Relaxed point defects in Rb3Ta5O14 (P-62m)

Each is one defect in a periodic cell, named by the atoms that it adds and removes. Nearby atoms may have rearranged, and its site needn't be the most stable one. Unless it was free, the lattice is the bulk crystal's, which may come from another functional.

One O vacancy (O41Rb9Ta15, charge +2), loosely relaxed in r2SCAN:
65
Lattice="9.7817 0 0 4.8909 8.4712 0 0 0 11.799" pbc="T T T"
O 8.227 0.002 0.018
Ta 8.707 1.89 0.016
Ta 4.882 2.782 0.005
Ta 9.77 5.692 0.008
Ta 3.816 6.58 0.011
O 5.73 7.097 0.144
O 0.836 1.367 0.167
O 3.556 1.381 0.174
O 8.449 7.094 0.197
O 8.573 2.049 1.965
O 4.948 2.797 1.962
Rb 11.725 3.425 1.962
Rb 6.834 5.048 1.963
O 9.852 5.663 1.964
O 13.47 6.424 1.963
Rb 10.982 8.469 1.967
O 3.557 1.38 3.747
O 8.451 7.093 3.737
O 0.838 1.369 3.762
O 5.733 7.099 3.778
O 8.23 0.002 3.909
Ta 8.712 1.89 3.918
Ta 4.885 2.781 3.922
O 4.398 4.597 3.948
Ta 9.774 5.692 3.922
Ta 3.82 6.581 3.916
O 6.734 2.424 3.991
O 9.261 3.884 3.952
O 11.624 6.066 3.987
Ta 2.17 0.001 4.105
O 2.227 0.005 5.899
Rb 6.121 0.002 5.895
O 8.713 1.973 5.888
O 4.783 2.678 5.884
Rb 11.64 3.363 5.902
Rb 6.757 5.103 5.903
O 9.689 5.794 5.885
O 3.812 6.496 5.886
Ta 2.132 0.001 7.863
O 8.19 0.002 7.864
O 3.546 1.4 7.866
O 10.585 1.405 7.865
Ta 8.692 1.886 7.866
O 6.719 2.44 7.86
Ta 4.855 2.778 7.862
O 9.207 3.898 7.864
O 4.347 4.584 7.861
Ta 9.745 5.693 7.864
O 11.609 6.046 7.863
Ta 3.802 6.583 7.863
O 5.697 7.064 7.862
O 8.424 7.056 7.864
O 2.224 0.001 9.828
Rb 6.118 0.002 9.832
O 8.712 1.973 9.84
O 4.788 2.682 9.839
Rb 11.641 3.365 9.831
Rb 6.755 5.103 9.825
O 9.687 5.796 9.843
O 3.811 6.495 9.838
Ta 2.166 0 11.623
O 6.732 2.42 11.735
O 11.62 6.07 11.74
O 9.255 3.885 11.774
O 4.387 4.595 11.777

One Ta vacancy (O42Rb9Ta14, charge -5), loosely relaxed in r2SCAN:
65
Lattice="9.7817 0 0 4.8909 8.4712 0 0 0 11.799" pbc="T T T"
Ta 2.227 0.123 0
O 10.433 1.547 0
O 6.445 1.797 -0.001
Ta 8.573 1.872 0.002
O 3.203 2.016 0.001
Ta 4.886 2.822 -0.001
O 12.161 5.495 0.004
O 13.029 8.264 0.001
Rb 11.45 3.455 1.825
Rb 7.023 5.294 1.838
Rb 10.872 8.195 1.823
O 2.196 0.158 2.031
O 8.531 1.829 2.03
O 4.88 2.819 1.984
O 3.962 6.477 2.027
O 9.767 5.662 2.074
Ta 2.158 0.013 3.933
Ta 8.69 1.863 3.931
Ta 4.89 2.817 3.917
Ta 9.778 5.647 3.885
O 11.678 6.008 3.938
Ta 3.817 6.588 3.926
O 3.64 1.423 3.958
O 10.573 1.46 3.98
O 6.722 2.45 3.967
O 9.138 3.84 3.997
O 4.346 4.606 3.983
O 5.746 7.059 4.003
O 8.489 7.07 4.009
O 13.024 8.436 3.979
O 2.243 0.143 5.899
O 8.551 1.883 5.899
O 4.88 2.795 5.899
Rb 11.673 3.298 5.899
Rb 6.808 5.184 5.9
O 9.861 5.668 5.899
O 3.829 6.466 5.898
Rb 10.888 8.447 5.899
O 3.641 1.421 7.838
O 10.573 1.462 7.817
O 6.721 2.445 7.83
O 9.13 3.841 7.805
O 4.348 4.605 7.816
O 5.744 7.06 7.797
O 8.484 7.067 7.791
O 13.023 8.435 7.818
Ta 2.156 0.013 7.866
Ta 8.689 1.861 7.87
Ta 4.89 2.815 7.882
Ta 9.776 5.646 7.912
O 11.678 6.005 7.853
Ta 3.813 6.586 7.868
O 9.776 5.665 9.723
O 2.195 0.162 9.767
O 8.532 1.825 9.769
O 4.878 2.816 9.814
O 3.955 6.476 9.771
Rb 11.451 3.456 9.977
Rb 7.027 5.296 9.96
Rb 10.874 8.198 9.973
O 8.466 3.679 11.797
O 5.025 4.679 11.797
Ta 3.894 6.489 11.797
O 5.919 7.133 11.797
O 8.756 7.823 11.796

One Ta vacancy (O42Rb9Ta14, charge -4, atomic moments summing to 0.8 μB), loosely relaxed in r2SCAN:
65
Lattice="9.7817 0 0 4.8909 8.4712 0 0 0 11.799" pbc="T T T"
Ta 2.303 0.174 0
O 10.453 1.555 0.001
O 3.224 2.003 0.001
Ta 8.612 1.959 0.001
Ta 4.905 2.848 0
O 8.604 3.762 0.001
O 5.009 4.7 -0.001
O 12.097 5.568 0.002
O 13.096 8.317 -0.001
Rb 11.463 3.42 1.849
Rb 7.099 5.269 1.813
Rb 10.895 8.22 1.807
O 2.211 0.169 2.01
O 8.529 1.87 2.023
O 4.857 2.801 1.982
O 3.793 6.4 1.954
O 9.87 5.674 2.087
Ta 8.677 1.855 3.927
Ta 4.875 2.802 3.919
Ta 9.765 5.637 3.895
Ta 13.566 6.562 3.931
O 5.701 7.052 3.873
O 13.027 8.418 3.938
Ta 7.032 8.467 3.919
O 3.625 1.396 3.984
O 10.559 1.442 3.976
O 6.702 2.421 3.971
O 9.128 3.836 4.002
O 4.346 4.604 3.968
O 11.677 6 4.002
O 8.434 7.021 3.98
O 2.178 0.043 5.899
O 8.54 1.859 5.899
O 4.856 2.808 5.899
Rb 11.647 3.281 5.9
Rb 6.778 5.211 5.899
O 9.853 5.701 5.9
O 3.873 6.497 5.898
Rb 10.889 8.453 5.898
O 3.622 1.399 7.813
O 10.559 1.444 7.82
O 6.7 2.417 7.828
O 9.122 3.838 7.797
O 4.349 4.606 7.83
O 11.678 6.001 7.793
O 8.438 7.025 7.824
Ta 8.677 1.857 7.873
Ta 4.874 2.802 7.88
Ta 9.766 5.638 7.903
Ta 13.567 6.563 7.864
O 5.703 7.052 7.922
O 13.03 8.418 7.861
Ta 7.031 8.469 7.881
O 9.879 5.672 9.711
O 2.207 0.174 9.788
O 8.532 1.871 9.776
O 4.854 2.801 9.817
O 3.794 6.402 9.842
Rb 11.465 3.416 9.948
Rb 7.104 5.271 9.988
Rb 10.898 8.222 9.988
O 6.503 1.89 11.797
Ta 4.028 6.616 11.796
O 5.912 7.157 11.797
O 8.779 7.794 11.795

One interstitial O atom (O43Rb9Ta15, charge -2), loosely relaxed in r2SCAN:
67
Lattice="9.7817 0 0 4.8909 8.4712 0 0 0 11.799" pbc="T T T"
Ta 2.496 0.21 0.003
O 4.526 0.582 0.001
O 0.711 1.208 0.003
Ta 8.714 1.782 0.003
O 2.868 2.217 0.002
O 6.725 2.335 0.002
Ta 4.787 2.586 0.001
O 9.277 3.83 0.001
O 4.503 4.58 0
Ta 9.785 5.634 0.002
O 11.638 6.005 0.001
Ta 3.972 6.522 0.004
O 8.291 6.777 0
O 5.724 7.136 0
O 13.044 8.404 0.001
Rb 6.78 5.123 1.878
O 2.398 0.074 1.981
O 8.668 1.966 1.995
O 4.852 2.716 1.993
O 9.803 5.695 1.994
O 3.771 6.469 1.993
Rb 11.096 8.418 2.03
Rb 11.653 3.415 2.075
Ta 2.197 0.006 3.921
O 0.846 1.415 3.941
Ta 8.734 1.878 3.928
O 6.767 2.408 3.941
Ta 4.923 2.799 3.923
O 9.229 3.869 3.942
O 4.38 4.605 3.923
Ta 9.804 5.662 3.933
Ta 3.857 6.577 3.926
O 5.749 7.053 3.875
O 3.642 1.422 4.047
O 11.656 6.066 3.978
O 8.51 7.023 3.979
O 13.134 8.465 3.995
Rb 6.067 0.004 5.902
O 8.686 2.002 5.901
O 4.957 2.851 5.901
Rb 1.917 3.252 5.898
Rb 6.79 5.232 5.902
O 9.817 5.649 5.901
O 3.848 6.455 5.901
O 7.125 8.439 5.901
O 3.639 1.426 7.752
O 11.657 6.061 7.823
O 8.514 7.027 7.824
O 13.134 8.464 7.808
Ta 2.197 0.007 7.884
O 0.846 1.416 7.861
Ta 8.734 1.878 7.876
O 6.767 2.404 7.859
Ta 4.925 2.798 7.88
O 9.227 3.87 7.859
O 4.385 4.606 7.879
Ta 9.804 5.662 7.87
Ta 3.858 6.577 7.882
O 5.75 7.054 7.925
Rb 11.657 3.414 9.732
O 2.398 0.077 9.821
O 8.669 1.967 9.808
O 4.852 2.715 9.808
O 9.804 5.693 9.808
O 3.77 6.47 9.808
Rb 11.094 8.418 9.773
Rb 6.779 5.123 9.923

One interstitial O atom (O43Rb9Ta15, charge -1, atomic moments summing to 0.9 μB), loosely relaxed in r2SCAN:
67
Lattice="9.7817 0 0 4.8909 8.4712 0 0 0 11.799" pbc="T T T"
Ta 2.393 0.086 0.003
O 4.442 0.668 0
O 0.729 1.23 0.003
Ta 8.738 1.811 0.004
O 2.97 2.053 0.001
O 6.75 2.428 0.002
Ta 4.887 2.727 0.002
O 9.331 3.809 0.001
O 4.496 4.606 0.001
Ta 9.805 5.616 0.002
O 11.651 6.02 0.001
Ta 3.923 6.578 0.003
O 8.31 6.773 0.002
O 5.718 7.144 0
O 13.027 8.435 0.001
Rb 6.79 5.173 1.925
O 2.381 0.026 1.975
O 8.653 1.964 1.983
O 4.869 2.74 1.978
O 9.812 5.686 1.982
O 3.776 6.479 1.98
Rb 11.061 8.427 2.04
Rb 11.668 3.37 2.053
Ta 2.196 -0.001 3.929
O 0.839 1.404 3.928
Ta 8.731 1.873 3.932
O 6.76 2.4 3.94
Ta 4.921 2.802 3.929
O 9.231 3.861 3.929
O 4.389 4.609 3.917
Ta 9.808 5.653 3.935
Ta 3.852 6.578 3.931
O 5.743 7.055 3.899
O 3.63 1.432 4.004
O 11.658 6.053 3.958
O 8.517 7.019 3.973
O 13.122 8.462 3.98
O 8.685 1.994 5.902
O 4.935 2.835 5.901
Rb 1.91 3.244 5.901
Rb 6.797 5.216 5.9
O 9.826 5.637 5.901
O 3.824 6.457 5.901
O 7.15 8.452 5.901
Rb 10.951 8.467 5.902
O 3.629 1.434 7.796
O 11.659 6.052 7.843
O 8.519 7.021 7.83
O 13.123 8.462 7.824
Ta 2.196 0 7.877
O 0.839 1.404 7.875
Ta 8.731 1.874 7.874
O 6.759 2.398 7.86
Ta 4.921 2.802 7.874
O 9.229 3.861 7.872
O 4.391 4.61 7.884
Ta 9.808 5.653 7.868
Ta 3.852 6.578 7.874
O 5.743 7.055 7.9
Rb 11.669 3.37 9.748
O 2.379 0.026 9.827
O 8.653 1.965 9.82
O 4.871 2.74 9.823
O 9.812 5.685 9.82
O 3.777 6.479 9.822
Rb 11.062 8.426 9.762
Rb 6.79 5.173 9.878

One interstitial Rb atom (O42Rb10Ta15, charge +1), loosely relaxed in r2SCAN:
67
Lattice="9.7817 0 0 4.8909 8.4712 0 0 0 11.799" pbc="T T T"
O 3.516 1.484 0.037
O 6.715 2.467 0.006
O 9.342 3.774 0.054
Rb 6.042 0.015 1.966
O 8.573 1.829 1.964
Rb 1.36 2.288 1.961
O 4.849 2.825 1.964
Rb 2.703 4.612 1.965
Rb 6.833 5.196 1.962
O 9.881 5.619 1.965
O 3.936 6.782 1.964
O 7.144 8.312 1.967
O 3.532 1.468 3.892
O 6.718 2.465 3.925
Ta 4.871 2.833 3.943
O 9.351 3.768 3.872
Ta 9.859 5.603 3.944
O 8.572 6.978 3.94
Ta 8.649 1.865 3.986
O 4.406 4.657 3.968
O 11.677 6.106 3.974
Ta 3.902 6.704 4.013
O 5.791 6.97 4.039
Ta 7.127 8.385 3.968
O 8.089 0.006 4.051
O 0.714 1.176 4.114
O 8.57 2.027 5.916
O 4.849 2.771 5.89
Rb 1.863 3.16 5.913
Rb 6.833 5.099 5.936
O 9.828 5.556 5.89
O 3.795 6.512 5.917
O 7.295 8.397 5.916
Rb 10.832 8.434 5.94
Ta 7.076 8.415 7.847
O 0.785 1.312 7.866
O 3.587 1.422 7.863
Ta 8.683 1.846 7.866
O 6.703 2.395 7.86
Ta 4.871 2.798 7.863
O 9.246 3.803 7.865
O 4.346 4.602 7.869
Ta 9.818 5.593 7.863
O 11.649 6.039 7.865
Ta 3.826 6.575 7.87
O 5.73 7.019 7.864
O 8.532 6.953 7.863
O 13.057 8.45 7.865
O 8.563 2.028 9.812
O 4.853 2.765 9.838
Rb 1.864 3.168 9.81
Rb 6.833 5.098 9.79
O 9.825 5.561 9.839
O 3.795 6.516 9.815
O 7.303 8.395 9.807
Rb 10.831 8.435 9.788
O 0.71 1.179 11.608
O 8.086 0.01 11.68
Ta 8.643 1.873 11.745
Ta 3.903 6.713 11.727
O 5.793 6.973 11.688
Ta 7.125 8.392 11.725
Ta 4.867 2.837 11.783
O 4.408 4.66 11.76
Ta 9.859 5.61 11.784
O 11.678 6.108 11.754
O 8.583 6.995 11.796

One interstitial Ta atom (O42Rb9Ta16, charge +5), loosely relaxed in r2SCAN:
67
Lattice="9.7817 0 0 4.8909 8.4712 0 0 0 11.799" pbc="T T T"
O 6.778 2.471 0.019
O 11.665 6.015 0.017
O 9.274 3.809 0.083
O 4.407 4.666 0.086
O 0.743 1.262 0.283
O 5.636 7.208 0.296
O 4.898 2.746 1.944
Rb 6.865 5.102 1.949
O 9.804 5.714 1.944
Ta 5.002 8.468 1.944
O 2.155 0.008 1.952
O 8.675 1.583 1.952
Rb 1.968 3.36 1.951
O 13.561 6.887 1.952
Rb 10.892 8.468 1.952
O 0.735 1.253 3.613
O 5.63 7.213 3.599
O 9.271 3.808 3.809
O 4.407 4.668 3.806
O 3.591 1.459 3.915
O 6.777 2.48 3.875
Ta 4.913 2.85 3.906
Ta 9.803 5.616 3.906
O 11.666 6 3.876
O 8.477 7.003 3.909
Ta 2.336 0 4.018
Ta 8.641 1.936 4.034
Ta 13.532 6.529 4.033
O 13.121 8.47 3.953
O 4.903 2.832 5.848
O 9.806 5.63 5.848
O 8.755 1.981 5.88
Rb 1.907 3.273 5.915
Rb 6.801 5.187 5.916
O 3.862 6.487 5.88
O 7.05 8.47 5.867
Rb 10.871 8.469 5.928
O 8.214 0 7.842
O 3.626 1.416 7.845
Ta 8.724 1.877 7.848
O 6.757 2.408 7.84
Ta 4.907 2.816 7.845
Ta 9.801 5.648 7.845
O 11.652 6.069 7.841
Ta 3.834 6.589 7.846
O 8.511 7.035 7.845
Ta 7.057 8.468 7.848
O 0.821 1.396 7.854
O 9.21 3.86 7.853
O 4.35 4.616 7.852
O 5.72 7.063 7.851
O 8.74 1.97 9.819
O 4.908 2.829 9.841
Rb 1.911 3.278 9.785
Rb 6.806 5.183 9.783
O 9.811 5.635 9.841
O 3.851 6.499 9.818
O 7.054 8.468 9.832
Rb 10.886 8.469 9.772
Ta 2.337 0.001 11.681
Ta 8.647 1.942 11.667
Ta 13.537 6.524 11.664
O 8.257 -0.001 11.771
O 3.602 1.454 11.774
Ta 4.919 2.849 11.783
Ta 9.806 5.62 11.783
O 8.484 7.007 11.782

O in place of one Rb atom (O43Rb8Ta15, charge -1), loosely relaxed in r2SCAN:
66
Lattice="9.7817 0 0 4.8909 8.4712 0 0 0 11.799" pbc="T T T"
Ta 2.197 0.015 0.003
O 2.316 0.007 1.933
O 8.728 2.057 1.93
O 4.907 2.86 1.927
Rb 1.89 3.252 1.922
Rb 6.772 5.208 1.887
O 9.773 5.655 1.94
O 3.828 6.44 1.926
O 9.187 7.655 3.82
O 8.132 0.005 3.857
Ta 2.249 0.077 3.924
O 0.796 1.356 3.914
O 3.409 1.744 3.895
Ta 8.699 1.862 3.882
O 6.796 2.503 3.895
Ta 4.933 2.866 3.885
O 9.411 3.831 3.949
O 4.585 4.69 3.948
Ta 9.908 5.626 3.887
O 11.756 5.781 3.894
Ta 3.869 6.635 3.886
O 8.102 6.668 3.878
O 5.657 7.204 3.918
O 9.803 5.774 5.846
O 2.388 0.006 5.856
Rb 6.114 0.041 5.874
O 8.654 1.965 5.863
O 4.938 2.772 5.868
Rb 1.913 3.28 5.88
Rb 6.795 5.198 5.906
O 13.531 6.53 5.867
O 0.838 1.416 7.8
O 3.634 1.45 7.838
Ta 8.73 1.892 7.829
O 6.78 2.473 7.841
Ta 4.926 2.829 7.834
O 9.261 3.881 7.795
O 4.387 4.633 7.821
Ta 9.811 5.677 7.834
O 11.653 6.08 7.816
Ta 3.833 6.614 7.831
O 5.723 7.09 7.811
Ta 2.201 0.017 7.859
O 8.195 0.023 7.855
O 8.486 7.014 7.858
O 2.293 0.029 9.788
O 8.697 1.993 9.792
O 4.926 2.791 9.791
Rb 1.907 3.269 9.819
Rb 6.801 5.225 9.816
O 9.843 5.692 9.788
O 3.771 6.511 9.792
Rb 6.06 0.012 9.882
O 3.594 1.482 11.743
O 6.788 2.499 11.743
O 9.262 3.889 11.726
O 4.417 4.625 11.715
O 8.477 7.006 11.724
O 8.21 0.016 11.773
O 0.824 1.407 11.763
Ta 8.716 1.888 11.78
Ta 4.929 2.816 11.782
Ta 9.817 5.681 11.789
O 11.673 6.011 11.766
Ta 3.823 6.609 11.783
O 5.717 7.093 11.751

O in place of one Rb atom (O43Rb8Ta15, charge -3), loosely relaxed in r2SCAN:
66
Lattice="9.7817 0 0 4.8909 8.4712 0 0 0 11.799" pbc="T T T"
O 0.834 1.408 0.02
Ta 8.721 1.879 0.014
Ta 7.082 8.469 0.003
Rb 6.743 5.091 1.838
O 8.71 2.08 1.908
O 4.895 2.814 1.902
O 9.744 5.709 1.904
O 3.829 6.43 1.902
O 7.257 8.396 1.916
Rb 11.667 3.348 2.035
O 9.454 7.905 3.834
O 8.163 0.083 3.851
O 0.832 1.376 3.917
O 3.401 1.697 3.909
Ta 8.863 2.002 3.909
O 6.784 2.549 3.91
Ta 4.92 2.826 3.876
O 9.394 3.918 3.934
O 4.442 4.626 3.942
Ta 9.73 5.957 3.857
O 11.666 6.07 3.929
O 7.784 6.271 3.914
Ta 13.605 6.74 3.859
O 5.615 7.286 3.882
Ta 7.401 8.27 3.916
Rb 6.241 0.079 5.846
Rb 11.696 3.399 5.753
O 8.644 1.995 5.901
O 4.93 2.744 5.896
O 9.754 5.803 5.882
O 3.799 6.541 5.887
O 7.304 8.381 5.875
Rb 6.78 5.04 5.961
O 0.859 1.426 7.755
Ta 8.747 1.898 7.839
Ta 4.912 2.801 7.823
O 9.25 3.889 7.816
O 4.337 4.599 7.843
Ta 9.814 5.689 7.803
O 11.661 6.101 7.804
Ta 3.839 6.6 7.808
O 5.741 7.048 7.842
Ta 7.082 8.47 7.837
O 8.231 0.019 7.886
O 3.64 1.414 7.851
O 6.774 2.446 7.887
O 8.498 7.02 7.962
O 2.231 0.059 9.787
O 8.753 1.995 9.8
O 4.901 2.766 9.792
Rb 1.89 3.228 9.82
Rb 6.809 5.198 9.814
O 9.9 5.654 9.787
O 3.767 6.494 9.797
Rb 10.971 8.463 9.859
O 8.484 7.007 11.638
O 3.592 1.454 11.73
O 6.779 2.474 11.706
O 9.239 3.888 11.724
O 4.401 4.603 11.703
O 5.721 7.068 11.737
O 8.208 0.007 11.763
Ta 4.917 2.796 11.777
Ta 9.816 5.673 11.773
O 11.677 5.996 11.77
Ta 3.821 6.596 11.775

O in place of one Rb atom (O43Rb8Ta15, charge -2, atomic moments summing to 0.9 μB), loosely relaxed in r2SCAN:
66
Lattice="9.7817 0 0 4.8909 8.4712 0 0 0 11.799" pbc="T T T"
Ta 8.716 1.885 0.004
Rb 6.761 5.136 1.845
O 8.732 2.08 1.921
O 4.903 2.842 1.916
O 9.76 5.662 1.916
O 3.829 6.435 1.919
O 7.215 8.448 1.917
Rb 11.672 3.278 1.977
O 9.334 7.824 3.832
O 8.16 0.058 3.858
O 0.837 1.353 3.91
O 3.434 1.704 3.897
Ta 8.817 1.911 3.902
O 6.806 2.556 3.906
Ta 4.944 2.853 3.88
O 9.424 3.891 3.945
O 4.489 4.662 3.945
Ta 9.8 5.771 3.868
O 11.667 6.024 3.907
O 7.884 6.421 3.9
Ta 13.629 6.685 3.874
O 5.626 7.256 3.909
Ta 7.312 8.387 3.905
Rb 1.912 3.309 5.816
Rb 6.187 0.058 5.859
O 8.67 1.99 5.88
O 4.929 2.76 5.881
Rb 6.782 5.109 5.945
O 9.781 5.777 5.872
O 13.547 6.528 5.876
O 7.279 8.446 5.871
Ta 2.196 0.006 7.835
O 0.847 1.421 7.792
Ta 8.739 1.895 7.841
Ta 4.919 2.814 7.829
O 9.257 3.882 7.823
O 4.366 4.617 7.832
Ta 9.813 5.681 7.816
O 11.657 6.087 7.819
Ta 3.833 6.607 7.818
O 5.726 7.071 7.823
O 8.211 0.02 7.864
O 3.639 1.43 7.853
O 6.777 2.464 7.856
O 8.484 7.011 7.903
O 2.264 0.035 9.788
O 8.711 1.983 9.796
O 4.92 2.785 9.792
Rb 1.9 3.254 9.818
Rb 6.802 5.218 9.811
O 9.867 5.686 9.789
O 3.771 6.506 9.796
Rb 6.07 0.004 9.873
O 3.594 1.465 11.733
O 6.782 2.485 11.73
O 9.249 3.886 11.709
O 4.4 4.611 11.711
O 8.476 7.003 11.693
O 5.715 7.076 11.743
Ta 2.189 0.003 11.788
O 8.209 0.011 11.778
O 0.826 1.408 11.779
Ta 4.921 2.803 11.78
Ta 9.814 5.676 11.776
O 11.675 6.003 11.767
Ta 3.818 6.6 11.779

O in place of one Ta atom (O43Rb9Ta14, charge -1, atomic moments summing to 1.7 μB), loosely relaxed in r2SCAN:
66
Lattice="9.7817 0 0 4.8909 8.4712 0 0 0 11.799" pbc="T T T"
Ta 2.065 0.179 0.035
O 11.975 5.656 0.029
O 8.8 3.787 0.099
O 8.986 7.597 0.264
O 8.867 6.359 0.836
O 9.879 6.068 1.679
Rb 11.495 3.447 1.819
O 2.198 0.1 1.949
O 3.763 6.442 1.935
Rb 6.237 0.023 1.966
O 8.595 1.796 1.983
O 4.835 2.755 1.952
Rb 6.771 5.055 2.018
O 9.204 3.895 3.696
O 11.573 6.053 3.779
O 8.402 6.956 3.824
O 3.657 1.329 3.945
O 10.605 1.448 3.92
Ta 8.698 1.844 3.913
O 6.729 2.453 3.92
Ta 4.874 2.775 3.918
O 4.301 4.578 3.904
Ta 3.813 6.551 3.925
O 5.674 7.048 3.871
Ta 2.14 0.012 3.962
Ta 9.745 5.657 4.01
O 13.072 8.445 4.009
O 9.774 5.608 5.824
O 8.687 2.036 5.865
O 4.85 2.789 5.868
Rb 11.652 3.245 5.947
Rb 6.756 5.192 5.936
O 3.761 6.422 5.858
O 7.09 8.447 5.878
Rb 10.898 8.455 5.935
O 8.467 7.002 7.746
O 3.612 1.396 7.807
O 6.73 2.41 7.776
O 4.356 4.589 7.823
O 11.636 6.042 7.77
O 13.084 8.443 7.802
O 0.815 1.379 7.914
Ta 8.713 1.869 7.868
Ta 4.893 2.787 7.863
O 9.236 3.842 7.865
Ta 3.806 6.559 7.854
O 5.699 7.043 7.907
Ta 7.077 8.438 7.932
Ta 9.787 5.653 8.017
O 8.544 1.943 9.778
O 4.896 2.754 9.798
O 9.811 5.759 9.8
O 3.714 6.403 9.801
Rb 10.963 8.324 9.939
O 7.273 8.419 9.851
Rb 11.55 3.464 9.956
Rb 7.023 5.144 9.974
O 10.5 1.464 11.716
O 3.33 1.741 11.744
O 13.136 8.349 11.74
O 6.582 2.019 11.794
Ta 8.582 2.014 11.788
Ta 4.881 2.807 11.781
O 4.824 4.647 11.766
Ta 3.943 6.596 11.772
O 5.887 7.058 11.779

O in place of one Ta atom (O43Rb9Ta14, charge -3), loosely relaxed in r2SCAN:
66
Lattice="9.7817 0 0 4.8909 8.4712 0 0 0 11.799" pbc="T T T"
Ta 4.875 2.773 0.002
O 12.007 5.608 0.036
Ta 3.801 6.469 0
O 8.78 3.672 0.083
O 8.947 7.747 0.294
O 8.998 6.313 0.575
Rb 11.413 3.48 1.763
O 9.583 6.037 1.892
O 2.148 0.043 2.009
O 8.555 1.76 1.995
O 4.904 2.764 1.973
Rb 6.831 5.154 1.961
O 3.954 6.505 2.017
Rb 11.106 8.412 1.96
O 9.176 3.909 3.715
O 11.608 6.065 3.766
Ta 2.147 0.032 3.93
O 3.638 1.396 3.921
O 10.597 1.499 3.904
Ta 8.71 1.871 3.901
Ta 4.886 2.805 3.925
O 4.33 4.592 3.934
Ta 9.753 5.699 3.9
Ta 3.838 6.589 3.929
O 6.744 2.477 3.965
O 5.722 7.064 4.041
O 13.07 8.461 4.037
O 8.449 7.079 4.063
O 9.838 5.572 5.758
O 2.172 0.192 5.913
O 8.694 2.013 5.875
O 4.853 2.766 5.886
Rb 1.884 3.253 5.922
Rb 6.787 5.149 5.906
O 3.739 6.398 5.875
Rb 10.894 8.451 5.917
O 8.479 7.031 7.6
O 6.751 2.464 7.783
O 9.241 3.835 7.82
O 4.345 4.583 7.82
O 11.639 6.057 7.805
O 5.732 7.047 7.802
O 13.078 8.453 7.775
O 3.667 1.38 7.863
Ta 8.724 1.864 7.856
Ta 4.906 2.797 7.881
Ta 9.781 5.66 7.905
Ta 3.831 6.573 7.863
Ta 7.081 8.457 7.861
O 0.823 1.411 7.969
O 9.679 5.776 9.685
O 8.526 1.899 9.771
O 4.918 2.776 9.815
O 3.867 6.447 9.758
O 7.278 8.403 9.826
Rb 11.441 3.524 10.022
Rb 7.015 5.119 9.983
Rb 10.907 8.24 9.976
O 10.496 1.392 11.741
Ta 2.094 0.064 11.795
O 3.293 1.79 11.784
O 6.553 1.935 11.788
Ta 8.584 1.884 11.771
O 4.842 4.63 11.794
O 5.92 7.027 11.776
O 13.067 8.279 11.764

O in place of one Ta atom (O43Rb9Ta14, charge -5), loosely relaxed in r2SCAN:
66
Lattice="9.7817 0 0 4.8909 8.4712 0 0 0 11.799" pbc="T T T"
O 10.392 1.574 0.007
O 6.378 1.711 0.003
Ta 4.911 2.861 0.002
O 5.149 4.722 0.017
Ta 3.872 6.426 0.009
O 12.957 8.202 0.005
O 9.506 6.722 0.079
Rb 7.221 5.456 1.729
Rb 11.578 3.338 1.905
Rb 10.875 8.203 1.925
O 2.194 0.225 2.014
O 8.537 1.791 2.017
O 4.863 2.843 1.98
O 3.89 6.45 2.034
O 10.007 5.427 2.178
Ta 2.117 0.025 3.914
Ta 8.661 1.897 3.93
O 6.67 2.302 3.934
Ta 4.873 2.808 3.916
Ta 9.775 5.642 3.941
Ta 13.58 6.589 3.941
O 5.775 7.041 3.92
O 3.601 1.45 3.983
O 10.567 1.475 3.999
O 8.959 3.855 3.993
O 4.278 4.584 3.993
O 8.537 7.084 3.956
O 13.083 8.438 3.995
O 11.663 6.133 4.085
O 2.236 0.08 5.888
O 8.52 1.885 5.898
O 4.931 2.813 5.901
Rb 1.954 3.261 5.898
Rb 6.771 5.2 5.894
O 9.904 5.405 5.908
O 3.964 6.472 5.905
Rb 10.936 8.464 5.904
O 3.604 1.451 7.82
O 10.564 1.475 7.772
O 8.985 3.848 7.821
O 4.274 4.585 7.808
O 11.66 6.117 7.763
O 8.532 7.092 7.82
O 13.069 8.435 7.806
Ta 2.115 0.029 7.853
Ta 8.661 1.895 7.867
O 6.679 2.329 7.863
Ta 4.874 2.813 7.886
Ta 9.769 5.649 7.877
Ta 13.584 6.592 7.871
O 5.775 7.041 7.861
O 9.928 5.459 9.653
O 2.162 0.237 9.759
O 8.549 1.771 9.78
O 4.882 2.865 9.821
O 3.921 6.455 9.771
Rb 11.538 3.359 9.894
Rb 10.858 8.165 9.932
Rb 7.138 5.426 10.018
Ta 2.085 0.253 11.777
Ta 8.475 1.819 11.797
O 3.24 2.013 11.784
O 8.28 3.608 11.779
O 12.264 5.276 11.785
O 5.831 7.242 11.796
O 8.572 7.765 11.766
